Relaxed structures: Fm-3m BaO(100) on F-43m BeSe(110)

6 cells of BaO(100) on 5 of BeSe(110), with [01-3] along [1-11]; the film is strained by +4.5% and −1.5% in the plane and −0.7% along its normal. The learned potential PET-MAD placed the film on the substrate, for up to three pairs of terminations. DFT then relaxed up to 6 Å on each side of the interface, with the rest of the substrate held and the rest of the film rigid, and the same atoms of each slab alone.

The interface (42 Ba, 50 Be, 42 O and 50 Se atoms), relaxed in r2SCAN+rVV10:
184
Lattice="-7.291 5.1555 0 -3.6455 -10.311 0 0 0 50.4" pbc="T T F"
Se -3.643 -9.103 7.045
Se -7.289 -3.948 7.045
Se -3.643 -3.948 7.045
Se -7.289 1.208 7.045
Se -3.643 1.208 7.045
Be -5.466 -8.102 7.593
Be -9.112 -2.946 7.593
Be -5.466 -2.946 7.593
Be -1.821 -2.946 7.593
Be -5.466 2.209 7.593
Be -3.643 -10.3 8.923
Be -7.288 -5.144 8.923
Be -3.643 -5.144 8.923
Be -7.288 0.011 8.923
Be -3.643 0.011 8.923
Se -9.112 -6.44 8.985
Se -5.467 -6.44 8.985
Se -9.112 -1.284 8.985
Se -5.467 -1.284 8.985
Se -1.821 -1.284 8.985
Se -3.645 -9.031 10.793
Be -5.467 -7.738 10.815
Se -7.29 -3.875 10.793
Se -3.645 -3.875 10.793
Be -9.112 -2.582 10.815
Be -5.467 -2.582 10.815
Be -1.821 -2.582 10.815
Se -7.29 1.28 10.793
Se -3.645 1.28 10.793
Be -5.467 2.573 10.815
Se -5.468 -6.444 12.614
Be -7.291 -5.155 12.614
Be -3.646 -5.156 12.614
Se -9.114 -1.289 12.614
Se -5.468 -1.289 12.614
Se -1.823 -1.289 12.614
Be -7.291 0 12.614
Be -3.646 0 12.614
Be 0 0 12.614
Se -5.468 3.867 12.614
Se -3.646 -9.022 14.437
Be -5.468 -7.733 14.437
Se -7.291 -3.867 14.437
Se -3.646 -3.867 14.437
Be -9.114 -2.578 14.437
Be -5.468 -2.578 14.437
Be -1.823 -2.578 14.437
Se -7.291 1.289 14.437
Se -3.646 1.289 14.437
Be -5.468 2.578 14.437
Se -5.468 -6.444 16.259
Be -7.291 -5.155 16.259
Be -3.646 -5.156 16.259
Se -9.114 -1.289 16.259
Se -5.468 -1.289 16.259
Se -1.823 -1.289 16.259
Be -7.291 0 16.259
Be -3.646 0 16.259
Be 0 0 16.259
Se -5.468 3.867 16.259
Se -3.646 -9.022 18.082
Be -5.468 -7.733 18.082
Se -7.291 -3.867 18.082
Se -3.646 -3.867 18.082
Be -9.114 -2.578 18.082
Be -5.468 -2.578 18.082
Be -1.823 -2.578 18.082
Se -7.291 1.289 18.082
Se -3.646 1.289 18.082
Be -5.468 2.578 18.082
Se -5.471 -6.45 19.904
Be -7.295 -5.156 19.891
Be -3.645 -5.159 19.89
Se -9.115 -1.299 19.916
Se -5.47 -1.302 19.914
Se -1.823 -1.3 19.91
Be -7.293 -0.004 19.897
Be -3.649 -0.008 19.883
Se -5.47 3.857 19.907
Be -7.291 5.15 19.883
Se -3.646 -9.013 21.718
Se -7.292 -3.851 21.73
Se -3.644 -3.863 21.727
Se -7.3 1.292 21.735
Se -3.653 1.296 21.708
Be -5.476 -7.736 21.753
Be -9.109 -2.554 21.794
Be -5.461 -2.564 21.792
Be -1.83 -2.561 21.785
Be -5.482 2.581 21.77
Be -7.303 -5.485 23.145
Be -3.641 -0.336 23.118
Be -7.312 4.791 23.096
Be -3.645 -5.494 23.152
Be -7.286 -0.306 23.21
Se -5.474 -6.528 23.614
Se -5.483 3.8 23.631
Se -9.112 -1.358 23.687
Se -5.462 -1.354 23.661
Se -1.833 -1.368 23.674
Ba -7.462 -2.625 26.912
Ba -3.842 -9.48 26.957
Ba -5.706 -6.075 27.022
Ba -2.077 -4.343 26.954
Ba -3.809 -0.923 26.966
O -6.849 0.037 27.033
Ba -5.7 2.516 26.954
O -3.207 -6.839 27.129
O -8.595 -5.1 27.07
O -4.956 -3.462 27.096
O -1.301 -1.685 27.137
O -3.191 1.677 27.095
O -3.915 -9.478 29.573
O -5.776 -6.05 29.647
O -2.096 -4.33 29.587
O -7.552 -2.601 29.575
O -3.944 -0.895 29.599
Ba -6.608 -0.052 29.637
O -5.741 2.546 29.607
Ba -2.935 -6.926 29.663
Ba -8.432 -5.199 29.656
Ba -4.785 -3.489 29.669
Ba -1.121 -1.774 29.671
Ba -2.963 1.659 29.667
Ba -3.903 -9.491 32.407
O -2.992 -6.914 32.407
Ba -5.726 -6.054 32.407
O -8.46 -5.195 32.407
Ba -2.08 -4.336 32.407
O -4.814 -3.477 32.407
Ba -7.549 -2.617 32.407
O -1.169 -1.758 32.407
Ba -3.903 -0.899 32.407
O -6.637 -0.04 32.407
O -2.992 1.679 32.407
Ba -5.726 2.538 32.407
O -3.903 -9.491 35.147
Ba -2.992 -6.914 35.147
O -5.726 -6.054 35.147
Ba -8.46 -5.195 35.147
O -2.08 -4.336 35.147
Ba -4.814 -3.477 35.147
O -7.549 -2.617 35.147
Ba -1.169 -1.758 35.147
O -3.903 -0.899 35.147
Ba -6.637 -0.04 35.147
Ba -2.992 1.679 35.147
O -5.726 2.538 35.147
Ba -3.903 -9.491 37.886
O -2.992 -6.914 37.886
Ba -5.726 -6.054 37.886
O -8.46 -5.195 37.886
Ba -2.08 -4.336 37.886
O -4.814 -3.477 37.886
Ba -7.549 -2.617 37.886
O -1.169 -1.758 37.886
Ba -3.903 -0.899 37.886
O -6.637 -0.04 37.886
O -2.992 1.679 37.886
Ba -5.726 2.538 37.886
Ba -2.987 -6.913 40.642
Ba -8.455 -5.194 40.642
Ba -4.81 -3.476 40.642
Ba -1.164 -1.757 40.642
Ba -6.633 -0.039 40.642
Ba -2.987 1.68 40.642
O -3.925 -9.485 40.702
O -5.747 -6.048 40.702
O -2.102 -4.329 40.702
O -7.57 -2.611 40.702
O -3.925 -0.892 40.702
O -5.747 2.545 40.702
O -2.998 -6.924 43.212
O -8.466 -5.205 43.212
O -4.821 -3.487 43.212
O -1.175 -1.768 43.212
O -6.644 -0.05 43.212
O -2.998 1.669 43.212
Ba -3.906 -9.495 43.339
Ba -5.728 -6.058 43.339
Ba -2.083 -4.339 43.339
Ba -7.551 -2.62 43.339
Ba -3.906 -0.902 43.339
Ba -5.728 2.535 43.339

The strained slab of Fm-3m BaO(100) alone (42 Ba and 42 O atoms), relaxed in r2SCAN+rVV10:
84
Lattice="-7.291 5.1555 0 -3.6455 -10.311 0 0 0 30.24" pbc="T T F"
Ba -3.855 -9.501 6.944
Ba -5.682 -6.065 6.944
Ba -2.037 -4.346 6.944
Ba -7.501 -2.626 6.943
Ba -3.855 -0.908 6.944
Ba -5.683 2.527 6.944
O -3.179 -6.862 7.07
O -8.643 -5.143 7.07
O -4.997 -3.425 7.07
O -1.352 -1.706 7.07
O -6.824 0.012 7.07
O -3.179 1.731 7.07
O -3.925 -9.483 9.567
Ba -2.95 -6.927 9.636
O -5.748 -6.046 9.568
Ba -8.418 -5.209 9.636
O -2.103 -4.327 9.568
Ba -4.773 -3.49 9.636
O -7.571 -2.609 9.568
Ba -1.128 -1.772 9.636
O -3.925 -0.891 9.567
Ba -6.595 -0.053 9.636
Ba -2.949 1.665 9.635
O -5.749 2.546 9.568
Ba -3.897 -9.49 12.385
O -2.985 -6.913 12.385
Ba -5.72 -6.053 12.385
O -8.454 -5.194 12.385
Ba -2.074 -4.335 12.385
O -4.808 -3.476 12.385
Ba -7.542 -2.616 12.385
O -1.163 -1.757 12.385
Ba -3.897 -0.898 12.385
O -6.631 -0.039 12.385
O -2.985 1.68 12.385
Ba -5.72 2.539 12.385
O -3.897 -9.49 15.124
Ba -2.985 -6.913 15.124
O -5.72 -6.053 15.124
Ba -8.454 -5.194 15.124
O -2.074 -4.335 15.124
Ba -4.808 -3.476 15.124
O -7.542 -2.616 15.124
Ba -1.163 -1.757 15.124
O -3.897 -0.898 15.124
Ba -6.631 -0.039 15.124
Ba -2.985 1.68 15.124
O -5.72 2.539 15.124
Ba -3.897 -9.49 17.863
O -2.985 -6.913 17.863
Ba -5.72 -6.053 17.863
O -8.454 -5.194 17.863
Ba -2.074 -4.335 17.863
O -4.808 -3.476 17.863
Ba -7.542 -2.616 17.863
O -1.163 -1.757 17.863
Ba -3.897 -0.898 17.863
O -6.631 -0.039 17.863
O -2.985 1.68 17.863
Ba -5.72 2.539 17.863
Ba -2.981 -6.912 20.619
Ba -8.449 -5.193 20.619
Ba -4.804 -3.475 20.619
Ba -1.158 -1.756 20.619
Ba -6.626 -0.038 20.619
Ba -2.981 1.681 20.619
O -3.919 -9.484 20.68
O -5.741 -6.047 20.68
O -2.096 -4.328 20.68
O -7.564 -2.61 20.68
O -3.919 -0.891 20.68
O -5.741 2.546 20.68
O -2.992 -6.923 23.189
O -8.46 -5.204 23.189
O -4.815 -3.486 23.189
O -1.169 -1.767 23.189
O -6.638 -0.049 23.189
O -2.992 1.67 23.189
Ba -3.899 -9.493 23.316
Ba -5.722 -6.057 23.316
Ba -2.077 -4.338 23.316
Ba -7.545 -2.619 23.316
Ba -3.899 -0.901 23.316
Ba -5.722 2.536 23.316
